Relaxed structures: Fm-3m Fe3Si(111) on P-3m1 La2O2S(0001)

1 cell of Fe3Si(111) on 1 of La2O2S(0001), with [1-10] along [11-20]; the film is strained by +1.9% and +1.9% in the plane and −2.1% along its normal. The learned potential PET-MAD placed the film on the substrate, for up to three pairs of terminations. DFT then relaxed up to 6 Å on each side of the interface, with the rest of the substrate held and the rest of the film rigid, and the same atoms of each slab alone.

The interface (12 Fe, 6 La, 6 O, 3 S and 4 Si atoms), relaxed in r2SCAN+rVV10:
31
Lattice="4.0424 0 0 -2.0212 3.5008 0 0 0 46.08" pbc="T T F"
O -0.005 2.33 6.806
La 2.015 1.164 7.374
S 4.037 0.001 9.341
La -0.007 2.331 11.298
O 2.021 1.167 11.93
O 0 2.334 13.711
La 2.021 1.167 14.345
S 0 0 16.286
La 0 2.334 18.228
O 2.021 1.167 18.862
O 0 2.334 20.642
La 2.021 1.167 21.274
S 0.001 0 23.203
La 0.002 2.334 25.143
O 2.023 1.166 25.605
Fe 2.022 1.179 27.48
Fe 0.002 0 28.291
Fe 0.002 2.331 28.831
Si 2.021 1.169 29.844
Fe 0.003 0.005 30.621
Fe 0.007 2.337 31.395
Fe 2.034 1.169 32.19
Si 0.016 0.004 33.018
Fe 0.016 2.338 33.81
Fe 2.037 1.171 34.602
Fe 0.016 0.004 35.395
Si 0.016 2.338 36.187
Fe 2.037 1.171 36.979
Fe 0.016 0.004 37.772
Fe 0.016 2.338 38.564
Si 2.037 1.171 39.356

The strained slab of Fm-3m Fe3Si(111) alone (12 Fe and 4 Si atoms), relaxed in r2SCAN+rVV10:
16
Lattice="4.0424 0 0 -2.0212 3.5008 0 0 0 25.6" pbc="T T F"
Fe 2.01 1.171 6.82
Fe 0.009 0.009 7.675
Fe 0.011 2.343 8.209
Si 2.026 1.177 9.253
Fe 0.003 0.009 10.003
Fe 0.007 2.341 10.781
Fe 2.029 1.173 11.584
Si 0.005 0.004 12.404
Fe 0.005 2.338 13.196
Fe 2.027 1.171 13.989
Fe 0.005 0.004 14.781
Si 0.005 2.338 15.573
Fe 2.027 1.171 16.365
Fe 0.005 0.004 17.158
Fe 0.005 2.338 17.95
Si 2.027 1.171 18.742

The interface (12 Fe, 6 La, 6 O, 3 S and 4 Si atoms), relaxed in r2SCAN+rVV10:
31
Lattice="4.0424 0 0 -2.0212 3.5008 0 0 0 46.08" pbc="T T F"
O -0.005 2.33 6.724
La 2.015 1.164 7.292
S 4.037 0.001 9.259
La -0.007 2.331 11.217
O 2.021 1.167 11.849
O 0 2.334 13.629
La 2.021 1.167 14.263
S 0 0 16.204
La 0 2.334 18.146
O 2.021 1.167 18.78
O 0 2.334 20.56
La 2.021 1.167 21.195
S 0 0.002 23.124
La 0 2.337 25.059
O 2.022 1.17 25.601
Fe 2.021 1.173 27.511
Fe 0 2.34 28.312
Si 0.001 0.007 29.033
Fe 2.022 1.174 29.845
Fe 0.002 2.341 30.702
Fe 0.002 0.007 31.459
Si 2.024 1.174 32.245
Fe 0.006 2.339 33.092
Fe 0.006 0.005 33.885
Fe 2.028 1.172 34.677
Si 0.006 2.339 35.469
Fe 0.006 0.005 36.261
Fe 2.028 1.172 37.054
Fe 0.006 2.339 37.846
Si 0.006 0.005 38.639
Fe 2.028 1.172 39.431

The strained slab of Fm-3m Fe3Si(111) alone (12 Fe and 4 Si atoms), relaxed in r2SCAN+rVV10:
16
Lattice="4.0424 0 0 -2.0212 3.5008 0 0 0 25.6" pbc="T T F"
Fe 2.019 1.178 6.906
Fe -0.002 2.345 7.654
Si -0.001 0.011 8.307
Fe 2.02 1.178 9.184
Fe -0.001 2.345 10.025
Fe 0 0.01 10.76
Si 2.021 1.177 11.58
Fe 0.002 2.343 12.404
Fe 0.002 0.01 13.196
Fe 2.023 1.176 13.989
Si 0.002 2.343 14.781
Fe 0.002 0.01 15.573
Fe 2.023 1.176 16.365
Fe 0.002 2.343 17.158
Si 0.002 0.01 17.95
Fe 2.023 1.176 18.742

The interface (12 Fe, 6 La, 6 O, 3 S and 4 Si atoms), relaxed in r2SCAN+rVV10:
31
Lattice="4.0424 0 0 -2.0212 3.5008 0 0 0 46.08" pbc="T T F"
O -0.005 2.33 6.844
La 2.015 1.164 7.412
S 4.037 0.001 9.379
La -0.007 2.331 11.337
O 2.021 1.167 11.969
O 0 2.334 13.749
La 2.021 1.167 14.383
S 0 0 16.325
La 0 2.334 18.266
O 2.021 1.167 18.9
O 0 2.334 20.68
La 2.022 1.166 21.32
S -2.018 3.498 23.271
La 0.008 2.327 25.232
O 2.029 1.16 25.69
Si 2.038 1.155 27.451
Fe -2.007 3.49 28.147
Fe 0.014 2.323 28.665
Fe 2.026 1.161 29.751
Si 4.034 0.001 30.481
Fe -0.013 2.337 31.206
Fe 2.006 1.172 32.091
Fe 4.028 0.004 32.888
Si -0.014 2.338 33.68
Fe 2.007 1.171 34.472
Fe 4.028 0.004 35.264
Fe -0.014 2.338 36.057
Si 2.007 1.171 36.849
Fe 4.028 0.004 37.642
Fe -0.014 2.338 38.434
Fe 2.007 1.171 39.226

The strained slab of Fm-3m Fe3Si(111) alone (12 Fe and 4 Si atoms), relaxed in r2SCAN+rVV10:
16
Lattice="4.0424 0 0 -2.0212 3.5008 0 0 0 25.6" pbc="T T F"
Si 2.036 1.162 7.016
Fe -2.007 3.496 7.433
Fe 0.013 2.329 8.316
Fe 2.031 1.163 9.279
Si -2.014 3.498 9.953
Fe 0.006 2.332 10.767
Fe 2.027 1.167 11.629
Fe -2.014 3.5 12.404
Si 0.008 2.333 13.196
Fe 2.029 1.166 13.989
Fe -2.014 3.5 14.781
Fe 0.008 2.333 15.573
Si 2.029 1.166 16.365
Fe -2.014 3.5 17.158
Fe 0.008 2.333 17.95
Fe 2.029 1.166 18.742
